Relaxed structures from a DFT study of Ru on Mo's site in free-standing monolayer 2H-MoS2

They can include metastable forms and reference structures, such as a clean host or a free molecule. Learned potentials proposed many of the starting structures, and made any amorphous part.

A slab (Mo35RuS72, charge -1, net moment 1 μB), relaxed in HSE06:
108
Lattice="18.902 0 0 -9.451 16.3696 0 0 0 19" pbc="T T F"
S 3.207 1.853 7.946
S -1.559 4.548 7.937
S 1.582 4.545 7.94
S 3.123 12.717 7.948
S 7.759 15.39 7.91
S -4.704 15.468 7.934
S -1.569 15.459 7.95
S 6.329 1.824 7.955
S 9.463 1.821 7.953
S 12.607 1.817 7.953
S 15.761 1.799 7.962
S 14.189 4.545 7.957
S 4.741 4.571 7.955
S 7.889 4.556 7.954
S 11.038 4.551 7.954
S -3.148 7.278 7.953
S 0 7.271 7.956
S 3.147 7.277 7.951
S 6.306 7.285 7.953
S 9.459 7.284 7.954
S 12.607 7.281 7.954
S -4.73 10.015 7.954
S -1.582 10.004 7.951
S 1.563 9.998 7.951
S 4.71 9.994 7.951
S 7.874 10.01 7.953
S 11.026 10.018 7.957
S -3.157 12.738 7.956
S -0.012 12.727 7.951
S 6.262 12.704 7.952
S 9.448 12.748 7.959
S -6.307 12.758 7.95
S 4.684 15.44 7.952
S -7.914 15.543 8.022
S 1.562 15.453 7.951
S 0.029 1.678 8.053
Mo 9.451 -0.001 9.5
Mo 3.245 0.07 9.5
Mo 7.897 2.736 9.5
Mo 11.036 2.73 9.5
Mo 14.183 2.722 9.5
Mo -1.578 2.761 9.5
Mo 1.668 2.752 9.5
Mo 4.763 2.753 9.5
Mo 0.007 5.448 9.5
Mo -3.135 5.459 9.5
Mo 3.147 5.467 9.5
Mo 6.315 5.472 9.5
Mo 9.463 5.464 9.5
Mo 12.612 5.461 9.5
Mo -4.724 8.192 9.5
Mo -1.577 8.187 9.5
Mo 1.573 8.185 9.5
Mo 4.72 8.183 9.5
Mo 7.881 8.194 9.5
Mo 11.032 8.194 9.5
Mo -6.301 10.933 9.5
Mo -3.154 10.917 9.5
Mo -0.009 10.91 9.5
Mo 3.134 10.904 9.5
Mo 6.282 10.897 9.5
Mo 9.445 10.925 9.5
Mo -1.577 13.644 9.5
Mo 1.559 13.634 9.5
Mo 4.687 13.621 9.5
Mo 7.827 13.616 9.5
Mo -7.87 13.66 9.5
Mo -4.73 13.659 9.5
Ru 9.253 16.161 9.5
Mo 6.256 16.331 9.5
Mo -3.134 16.364 9.5
Mo 3.13 16.362 9.5
S 0.029 1.678 10.947
S 6.329 1.824 11.046
S 9.464 1.821 11.048
S 12.607 1.817 11.047
S 15.761 1.799 11.038
S 14.19 4.545 11.043
S 4.741 4.572 11.046
S 7.889 4.556 11.047
S 11.038 4.551 11.046
S -3.148 7.277 11.046
S 0 7.271 11.043
S 3.146 7.277 11.049
S 6.306 7.285 11.047
S 9.459 7.284 11.047
S 12.607 7.281 11.047
S -4.73 10.014 11.047
S -1.582 10.004 11.048
S 1.563 9.999 11.049
S 4.71 9.994 11.049
S 7.874 10.01 11.048
S 11.026 10.018 11.044
S -3.156 12.738 11.044
S -0.012 12.727 11.049
S 6.262 12.704 11.048
S 9.448 12.748 11.042
S 4.684 15.44 11.047
S -7.914 15.543 10.979
S 1.562 15.453 11.049
S 3.206 1.853 11.054
S -1.56 4.548 11.062
S 1.582 4.545 11.061
S 3.123 12.717 11.052
S -6.307 12.758 11.05
S 7.759 15.39 11.09
S -4.704 15.468 11.066
S -1.569 15.459 11.051

A slab (Mo35RuS72, charge -2), relaxed in HSE06:
108
Lattice="18.902 0 0 -9.451 16.3696 0 0 0 19" pbc="T T F"
S -1.561 4.567 7.95
S 1.591 4.603 7.933
S 3.149 7.293 7.949
S 1.563 10.008 7.95
S 4.708 9.992 7.949
S -6.315 12.743 7.941
S 6.257 12.687 7.933
S 4.714 15.436 7.95
S -4.745 15.465 7.942
S 3.178 1.847 7.955
S 6.319 1.811 7.956
S 9.463 1.811 7.954
S 12.62 1.805 7.957
S 15.784 1.799 7.965
S 0.055 1.888 7.96
S 7.885 4.542 7.956
S 11.041 4.537 7.955
S 14.196 4.535 7.957
S 4.735 4.56 7.957
S -3.146 7.282 7.952
S -0.002 7.295 7.953
S 6.302 7.272 7.954
S 9.459 7.267 7.956
S 12.613 7.266 7.954
S -4.725 10.007 7.952
S -1.582 10.012 7.951
S 7.867 9.985 7.956
S 11.04 9.989 7.955
S -3.166 12.739 7.958
S -0.013 12.731 7.951
S 3.13 12.72 7.952
S 9.438 12.69 7.954
S 7.838 15.373 7.958
S -1.581 15.455 7.952
S 1.569 15.45 7.952
S -8.055 15.56 8.085
Mo 3.187 0.052 9.499
Ru 18.62 0.16 9.499
Mo 4.753 2.736 9.5
Mo 7.891 2.722 9.5
Mo 11.042 2.717 9.5
Mo 14.2 2.713 9.5
Mo -1.541 2.767 9.499
Mo 1.67 2.829 9.5
Mo 9.463 5.448 9.5
Mo 12.617 5.446 9.5
Mo -3.138 5.466 9.5
Mo 0.012 5.482 9.5
Mo 3.15 5.489 9.5
Mo 6.311 5.459 9.5
Mo -4.72 8.187 9.5
Mo -1.577 8.198 9.5
Mo 1.573 8.199 9.5
Mo 4.721 8.185 9.5
Mo 7.877 8.171 9.5
Mo 11.038 8.172 9.5
Mo -6.291 10.921 9.499
Mo -3.155 10.916 9.5
Mo -0.01 10.917 9.5
Mo 3.135 10.905 9.5
Mo 6.271 10.893 9.5
Mo 9.455 10.882 9.5
Mo 7.834 13.506 9.499
Mo -1.582 13.641 9.5
Mo 1.561 13.634 9.5
Mo 4.707 13.615 9.5
Mo 11 13.578 9.499
Mo -4.747 13.651 9.5
Mo 6.283 16.319 9.499
Mo -3.154 16.355 9.5
Mo -0.001 16.361 9.5
Mo 3.146 16.351 9.5
S -8.056 15.56 10.913
S 3.178 1.847 11.045
S 6.319 1.811 11.045
S 9.464 1.811 11.046
S 12.62 1.805 11.043
S 15.784 1.798 11.033
S 0.055 1.887 11.038
S 7.885 4.542 11.045
S 11.041 4.537 11.045
S 14.196 4.535 11.043
S -1.561 4.566 11.05
S 4.735 4.56 11.044
S -3.146 7.282 11.048
S -0.002 7.295 11.047
S 6.302 7.272 11.047
S 9.459 7.267 11.045
S 12.613 7.266 11.046
S -4.726 10.008 11.047
S -1.583 10.012 11.049
S 7.867 9.985 11.044
S 11.04 9.989 11.044
S -3.166 12.739 11.041
S -0.013 12.731 11.049
S 3.131 12.72 11.047
S 9.438 12.69 11.044
S 4.714 15.436 11.049
S 7.839 15.373 11.04
S -1.581 15.455 11.047
S 1.57 15.451 11.048
S 1.59 4.603 11.067
S 3.149 7.293 11.051
S 1.563 10.009 11.05
S 4.708 9.993 11.051
S -6.315 12.743 11.058
S 6.258 12.687 11.066
S -4.746 15.465 11.057

A slab (Mo35RuS72, charge +2), relaxed in rev-vdW-DF2:
108
Lattice="19.0201 0 0 -9.5101 16.4719 0 0 0 19" pbc="T T F"
S 3.174 1.833 7.927
S 6.343 1.835 7.928
S 9.511 1.834 7.929
S 12.677 1.835 7.93
S 15.846 1.833 7.929
S -1.586 4.575 7.931
S 1.585 4.576 7.929
S 4.761 4.576 7.928
S 7.928 4.577 7.928
S 11.093 4.576 7.929
S 14.26 4.576 7.93
S -3.173 7.317 7.932
S 0 7.319 7.931
S 3.174 7.318 7.931
S 6.343 7.319 7.928
S 9.51 7.318 7.928
S 12.677 7.319 7.929
S -4.759 10.065 7.931
S -1.586 10.065 7.932
S 1.588 10.065 7.932
S 4.76 10.065 7.931
S 7.927 10.061 7.928
S 11.092 10.061 7.928
S -6.34 12.811 7.928
S -3.17 12.812 7.93
S 0.001 12.814 7.932
S 3.172 12.813 7.932
S 6.341 12.813 7.93
S 9.509 12.807 7.926
S -4.754 15.557 7.928
S -1.585 15.561 7.931
S 1.587 15.562 7.932
S 4.756 15.558 7.931
S 0 1.814 7.951
S -7.94 15.565 7.951
S 7.939 15.566 7.953
Ru 0.001 0.001 9.499
Mo 3.171 0 9.498
Mo 6.337 0.007 9.499
Mo 9.51 0.006 9.5
Mo 12.684 0.008 9.501
Mo 15.851 0.001 9.501
Mo -1.585 2.744 9.5
Mo 1.585 2.745 9.499
Mo 4.757 2.747 9.499
Mo 7.926 2.748 9.499
Mo 11.094 2.748 9.5
Mo 14.263 2.747 9.501
Mo 0 5.487 9.5
Mo 3.175 5.484 9.499
Mo 6.343 5.49 9.499
Mo 9.51 5.491 9.5
Mo 12.677 5.49 9.5
Mo 15.845 5.484 9.501
Mo -1.587 8.232 9.5
Mo 1.587 8.232 9.5
Mo 4.76 8.233 9.499
Mo 7.927 8.234 9.499
Mo 11.093 8.233 9.499
Mo 14.26 8.233 9.499
Mo -3.174 10.981 9.499
Mo 0 10.981 9.5
Mo 3.175 10.982 9.5
Mo 6.348 10.981 9.5
Mo 9.51 10.979 9.499
Mo 12.672 10.98 9.499
Mo -7.926 13.727 9.498
Mo -4.758 13.728 9.498
Mo -1.587 13.73 9.499
Mo 1.588 13.73 9.5
Mo 4.759 13.73 9.501
Mo 7.926 13.727 9.5
S 0.001 1.814 11.048
S -7.938 15.564 11.046
S 7.941 15.566 11.048
S 3.174 1.832 11.071
S 6.343 1.835 11.07
S 9.51 1.834 11.071
S 12.677 1.835 11.072
S 15.846 1.833 11.074
S -1.585 4.576 11.07
S 1.585 4.575 11.07
S 4.761 4.576 11.07
S 7.927 4.577 11.07
S 11.093 4.577 11.071
S 14.259 4.577 11.072
S -3.174 7.318 11.068
S 0 7.32 11.069
S 3.174 7.318 11.068
S 6.343 7.319 11.07
S 9.51 7.318 11.07
S 12.677 7.32 11.07
S -4.76 10.065 11.067
S -1.587 10.065 11.067
S 1.587 10.065 11.068
S 4.76 10.065 11.068
S 7.928 10.061 11.07
S 11.093 10.061 11.07
S -6.341 12.811 11.068
S -3.171 12.812 11.068
S 0.001 12.814 11.068
S 3.172 12.812 11.069
S 6.341 12.812 11.07
S 9.511 12.807 11.072
S -4.755 15.557 11.069
S -1.586 15.561 11.068
S 1.586 15.561 11.069
S 4.756 15.557 11.071

A slab (Mo35RuS72, charge +1, net moment 1 μB), relaxed in rev-vdW-DF2:
108
Lattice="19.0201 0 0 -9.5101 16.4719 0 0 0 19" pbc="T T F"
S 3.205 1.85 7.925
S 6.357 1.836 7.932
S 9.516 1.833 7.931
S 12.68 1.83 7.929
S 15.853 1.822 7.929
S -1.575 4.557 7.931
S 1.592 4.579 7.921
S 4.769 4.587 7.931
S 7.934 4.58 7.932
S 11.099 4.578 7.931
S 14.267 4.571 7.931
S -3.171 7.313 7.934
S -0.001 7.314 7.934
S 3.172 7.32 7.932
S 6.345 7.325 7.931
S 9.514 7.323 7.931
S 12.68 7.321 7.931
S -4.763 10.07 7.935
S -1.592 10.063 7.934
S 1.579 10.061 7.933
S 4.75 10.061 7.931
S 7.925 10.066 7.929
S 11.092 10.071 7.932
S -6.351 12.83 7.933
S -3.177 12.814 7.935
S -0.008 12.809 7.933
S 3.157 12.804 7.929
S 6.321 12.798 7.927
S 9.504 12.819 7.93
S 4.733 15.547 7.927
S 7.879 15.53 7.921
S -4.748 15.561 7.922
S -1.586 15.559 7.933
S 1.577 15.555 7.931
S 0.028 1.775 7.97
S -7.959 15.608 7.972
Mo 3.214 0.037 9.5
Mo 6.342 0.004 9.502
Mo 9.509 0.003 9.501
Mo 12.672 0.001 9.499
Mo -1.574 2.726 9.497
Mo 11.1 2.747 9.5
Mo 14.268 2.738 9.498
Mo 1.639 2.765 9.499
Mo 4.779 2.759 9.501
Mo 7.937 2.75 9.501
Mo 0.006 5.479 9.5
Mo 3.174 5.491 9.5
Mo 6.35 5.498 9.501
Mo 9.517 5.494 9.501
Mo 12.683 5.49 9.5
Mo 15.855 5.476 9.499
Mo -1.588 8.23 9.501
Mo 1.585 8.231 9.501
Mo 4.757 8.234 9.5
Mo 7.929 8.239 9.5
Mo 11.096 8.239 9.5
Mo 14.262 8.234 9.501
Mo -3.177 10.982 9.502
Mo -0.006 10.978 9.501
Mo 3.165 10.977 9.5
Mo 6.337 10.974 9.499
Mo 9.505 10.987 9.499
Mo 12.67 10.992 9.5
Mo -7.936 13.746 9.499
Mo -4.763 13.738 9.501
Mo -1.59 13.729 9.502
Mo 1.578 13.725 9.5
Mo 4.74 13.718 9.498
Mo 7.898 13.722 9.497
Ru 9.388 16.403 9.497
Mo 6.322 16.451 9.497
S 0.026 1.774 11.024
S -7.962 15.608 11.025
S 3.203 1.85 11.075
S 6.357 1.836 11.071
S 9.517 1.833 11.07
S 12.681 1.83 11.069
S 15.854 1.821 11.066
S -1.575 4.555 11.066
S 1.591 4.578 11.078
S 4.768 4.588 11.07
S 7.934 4.581 11.07
S 11.1 4.577 11.069
S 14.268 4.569 11.067
S -3.171 7.311 11.067
S -0.001 7.313 11.067
S 3.172 7.32 11.069
S 6.346 7.326 11.07
S 9.514 7.324 11.069
S 12.68 7.321 11.069
S -4.764 10.07 11.067
S -1.591 10.062 11.069
S 1.58 10.061 11.069
S 4.751 10.061 11.068
S 7.925 10.067 11.069
S 11.091 10.071 11.068
S -6.353 12.831 11.067
S -3.177 12.814 11.068
S -0.007 12.809 11.069
S 3.159 12.805 11.07
S 6.321 12.799 11.068
S 9.503 12.82 11.066
S 4.735 15.547 11.068
S 7.879 15.53 11.073
S -4.75 15.561 11.079
S -1.585 15.559 11.071
S 1.579 15.556 11.069

A slab (Mo35RuS72), relaxed in rev-vdW-DF2:
108
Lattice="19.0201 0 0 -9.5101 16.4719 0 0 0 19" pbc="T T F"
S 6.376 1.838 7.931
S 9.525 1.832 7.932
S 12.686 1.825 7.932
S 15.863 1.807 7.937
S 3.243 1.873 7.919
S -1.563 4.534 7.936
S 1.602 4.578 7.913
S 4.779 4.602 7.931
S 7.943 4.585 7.932
S 11.108 4.578 7.933
S 14.276 4.562 7.936
S -3.168 7.305 7.936
S -0.002 7.304 7.937
S 3.17 7.322 7.93
S 6.348 7.333 7.931
S 9.519 7.33 7.932
S 12.685 7.323 7.932
S -4.767 10.075 7.934
S -1.597 10.059 7.933
S 1.571 10.056 7.932
S 4.741 10.057 7.93
S 7.923 10.073 7.929
S 11.09 10.082 7.933
S -3.184 12.818 7.935
S -0.015 12.804 7.932
S 3.143 12.796 7.928
S 6.3 12.785 7.929
S 9.496 12.834 7.934
S -6.364 12.852 7.933
S 1.571 15.549 7.931
S 4.712 15.536 7.93
S 7.816 15.494 7.887
S -4.744 15.571 7.911
S -1.583 15.556 7.929
S 0.062 1.723 8.007
S -7.987 15.665 8.005
Mo 9.509 -0.002 9.5
Mo 3.255 0.08 9.498
Mo -1.557 2.705 9.501
Mo 11.108 2.746 9.501
Mo 14.274 2.728 9.502
Mo 1.697 2.778 9.499
Mo 4.804 2.773 9.499
Mo 7.95 2.753 9.5
Mo -3.155 5.466 9.501
Mo 0.015 5.466 9.5
Mo 3.174 5.5 9.5
Mo 6.36 5.508 9.499
Mo 9.525 5.499 9.5
Mo 12.691 5.49 9.501
Mo -4.756 8.235 9.5
Mo -1.588 8.226 9.5
Mo 1.583 8.228 9.5
Mo 4.753 8.236 9.499
Mo 7.932 8.247 9.499
Mo 11.1 8.246 9.499
Mo -6.354 11.006 9.498
Mo -3.18 10.983 9.499
Mo -0.013 10.974 9.5
Mo 3.154 10.971 9.5
Mo 6.325 10.967 9.499
Mo 9.5 10.998 9.498
Mo -1.593 13.728 9.499
Mo 1.568 13.718 9.5
Mo 4.72 13.706 9.5
Mo 7.868 13.718 9.499
Mo -7.946 13.771 9.498
Mo -4.769 13.752 9.498
Ru 9.264 16.329 9.499
Mo 6.304 16.427 9.501
Mo -3.16 16.47 9.499
Mo 3.151 16.465 9.501
S 0.064 1.721 10.992
S -7.987 15.665 10.991
S 6.375 1.837 11.067
S 9.524 1.831 11.069
S 12.685 1.825 11.071
S 15.863 1.807 11.065
S 3.243 1.872 11.079
S -1.562 4.534 11.066
S 1.603 4.577 11.087
S 4.779 4.602 11.067
S 7.942 4.586 11.067
S 11.107 4.579 11.068
S 14.276 4.563 11.067
S -3.168 7.306 11.065
S -0.002 7.304 11.064
S 3.171 7.322 11.07
S 6.349 7.333 11.068
S 9.519 7.33 11.067
S 12.684 7.324 11.068
S -4.768 10.076 11.063
S -1.597 10.059 11.067
S 1.571 10.056 11.068
S 4.741 10.057 11.069
S 7.923 10.073 11.068
S 11.09 10.083 11.064
S -3.186 12.818 11.062
S -0.016 12.804 11.068
S 3.143 12.795 11.072
S 6.301 12.784 11.07
S 9.497 12.834 11.063
S -6.365 12.852 11.063
S 1.57 15.549 11.07
S 4.712 15.535 11.072
S 7.816 15.493 11.113
S -4.745 15.57 11.085
S -1.584 15.556 11.07

A slab (Mo35RuS72, charge -1, net moment 1 μB), relaxed in rev-vdW-DF2:
108
Lattice="19.0201 0 0 -9.5101 16.4719 0 0 0 19" pbc="T T F"
S 6.365 1.834 7.933
S 9.519 1.831 7.933
S 12.684 1.826 7.932
S 15.861 1.819 7.936
S 3.223 1.862 7.924
S -1.568 4.56 7.927
S 1.595 4.584 7.913
S 4.77 4.597 7.933
S 7.936 4.583 7.934
S 11.104 4.579 7.934
S 14.276 4.57 7.937
S -3.167 7.316 7.933
S -0.001 7.315 7.936
S 3.168 7.325 7.931
S 6.345 7.331 7.933
S 9.516 7.33 7.934
S 12.684 7.325 7.933
S -4.759 10.073 7.934
S -1.592 10.064 7.932
S 1.573 10.061 7.931
S 4.742 10.062 7.932
S 7.922 10.074 7.932
S 11.095 10.08 7.938
S -6.345 12.836 7.926
S -3.178 12.816 7.937
S -0.012 12.806 7.931
S 3.143 12.798 7.927
S 6.309 12.795 7.934
S 9.503 12.828 7.937
S 4.722 15.54 7.933
S 7.815 15.496 7.879
S -4.749 15.564 7.915
S -1.585 15.555 7.931
S 1.573 15.55 7.932
S 0.044 1.739 8.009
S -8.001 15.647 8.018
Mo 9.507 -0.001 9.5
Mo 3.248 0.067 9.5
Mo -1.579 2.746 9.499
Mo 11.103 2.746 9.499
Mo 14.272 2.734 9.499
Mo 1.685 2.789 9.5
Mo 4.791 2.767 9.5
Mo 7.942 2.751 9.5
Mo -3.154 5.484 9.499
Mo 0.01 5.479 9.5
Mo 3.167 5.503 9.5
Mo 6.352 5.505 9.5
Mo 9.52 5.498 9.5
Mo 12.689 5.493 9.5
Mo -4.753 8.238 9.5
Mo -1.586 8.234 9.5
Mo 1.582 8.235 9.5
Mo 4.752 8.237 9.5
Mo 7.928 8.245 9.5
Mo 11.1 8.244 9.5
Mo -6.338 11.001 9.5
Mo -3.173 10.983 9.5
Mo -0.009 10.978 9.5
Mo 3.154 10.974 9.5
Mo 6.325 10.973 9.5
Mo 9.503 10.995 9.5
Mo -7.922 13.726 9.501
Mo -4.763 13.743 9.5
Mo -1.589 13.727 9.5
Mo 1.569 13.719 9.5
Mo 4.718 13.706 9.5
Mo 7.887 13.712 9.5
Mo 6.307 16.447 9.5
Ru 9.266 16.357 9.5
Mo -3.164 16.466 9.5
Mo 3.154 16.466 9.5
S 0.044 1.739 10.991
S -8.001 15.647 10.983
S 6.365 1.834 11.067
S 9.52 1.831 11.067
S 12.684 1.826 11.067
S 15.861 1.819 11.063
S 3.223 1.863 11.076
S -1.568 4.56 11.072
S 1.595 4.584 11.087
S 4.77 4.597 11.066
S 7.936 4.583 11.066
S 11.104 4.578 11.065
S 14.276 4.57 11.062
S -3.167 7.316 11.066
S -0.001 7.314 11.063
S 3.168 7.325 11.069
S 6.344 7.331 11.067
S 9.516 7.33 11.066
S 12.685 7.324 11.066
S -4.759 10.073 11.066
S -1.592 10.063 11.068
S 1.573 10.061 11.069
S 4.742 10.062 11.068
S 7.922 10.073 11.068
S 11.095 10.08 11.063
S -6.345 12.836 11.074
S -3.178 12.816 11.064
S -0.012 12.807 11.069
S 3.143 12.798 11.073
S 6.308 12.795 11.066
S 9.503 12.828 11.064
S 4.722 15.54 11.066
S 7.815 15.497 11.121
S -4.749 15.564 11.085
S -1.585 15.556 11.069
S 1.573 15.55 11.068

A slab (Mo35RuS72, charge -2), relaxed in rev-vdW-DF2:
108
Lattice="19.0201 0 0 -9.5101 16.4719 0 0 0 19" pbc="T T F"
S 3.203 1.838 7.932
S 6.354 1.831 7.934
S 9.51 1.831 7.934
S 12.667 1.831 7.935
S 15.817 1.839 7.934
S -1.578 4.558 7.921
S 1.577 4.558 7.92
S 4.758 4.59 7.934
S 7.925 4.583 7.935
S 11.095 4.583 7.935
S 14.262 4.59 7.935
S -3.164 7.316 7.933
S 0 7.307 7.938
S 3.165 7.316 7.932
S 6.34 7.333 7.934
S 9.51 7.335 7.935
S 12.68 7.333 7.934
S -4.747 10.066 7.931
S -1.581 10.057 7.931
S 1.581 10.057 7.931
S 4.747 10.067 7.932
S 7.924 10.087 7.937
S 11.096 10.087 7.936
S -6.321 12.816 7.93
S -3.155 12.801 7.933
S 0 12.801 7.931
S 3.155 12.802 7.934
S 6.321 12.816 7.931
S 9.51 12.845 7.943
S -4.709 15.541 7.911
S -1.573 15.549 7.93
S 1.574 15.549 7.931
S 4.709 15.542 7.913
S -7.844 15.565 7.93
S 7.845 15.567 7.933
S 0 1.643 8.055
Mo 3.289 0.026 9.499
Mo 15.73 0.026 9.501
Mo 1.643 2.757 9.499
Mo 4.773 2.761 9.499
Mo 7.932 2.75 9.499
Mo 11.088 2.75 9.5
Mo 14.247 2.762 9.5
Mo 17.376 2.757 9.5
Mo -3.155 5.489 9.5
Mo 0 5.47 9.499
Mo 3.155 5.489 9.499
Mo 6.342 5.504 9.499
Mo 9.51 5.5 9.499
Mo 12.679 5.504 9.5
Mo -4.749 8.239 9.499
Mo -1.583 8.231 9.5
Mo 1.583 8.231 9.499
Mo 4.749 8.239 9.499
Mo 7.924 8.252 9.499
Mo 11.096 8.253 9.499
Mo -6.326 10.986 9.499
Mo -3.16 10.973 9.499
Mo 0 10.97 9.5
Mo 3.16 10.973 9.5
Mo 6.326 10.986 9.5
Mo 9.51 11.007 9.499
Mo -7.883 13.743 9.499
Mo -4.73 13.726 9.499
Mo -1.575 13.719 9.5
Mo 1.575 13.719 9.5
Mo 4.731 13.726 9.501
Mo 7.884 13.743 9.5
Ru 9.511 16.162 9.499
Mo -3.152 16.456 9.499
Mo 0 16.468 9.5
Mo 3.152 16.456 9.501
S 0 1.643 10.944
S 3.203 1.838 11.066
S 6.353 1.832 11.064
S 9.51 1.832 11.065
S 12.666 1.832 11.065
S 15.817 1.839 11.067
S -1.577 4.558 11.079
S 1.578 4.558 11.078
S 4.758 4.59 11.064
S 7.925 4.583 11.063
S 11.095 4.583 11.064
S 14.262 4.591 11.065
S -3.165 7.316 11.066
S 0 7.307 11.061
S 3.165 7.316 11.066
S 6.34 7.333 11.064
S 9.51 7.335 11.063
S 12.68 7.333 11.065
S -4.747 10.066 11.067
S -1.581 10.057 11.069
S 1.581 10.057 11.069
S 4.747 10.066 11.068
S 7.924 10.086 11.062
S 11.096 10.087 11.062
S -6.321 12.816 11.068
S -3.155 12.801 11.066
S 0 12.8 11.069
S 3.155 12.801 11.067
S 6.322 12.816 11.069
S 9.51 12.845 11.056
S -4.709 15.541 11.087
S -1.574 15.549 11.069
S 1.573 15.549 11.07
S 4.709 15.542 11.089
S -7.844 15.566 11.068
S 7.846 15.567 11.067
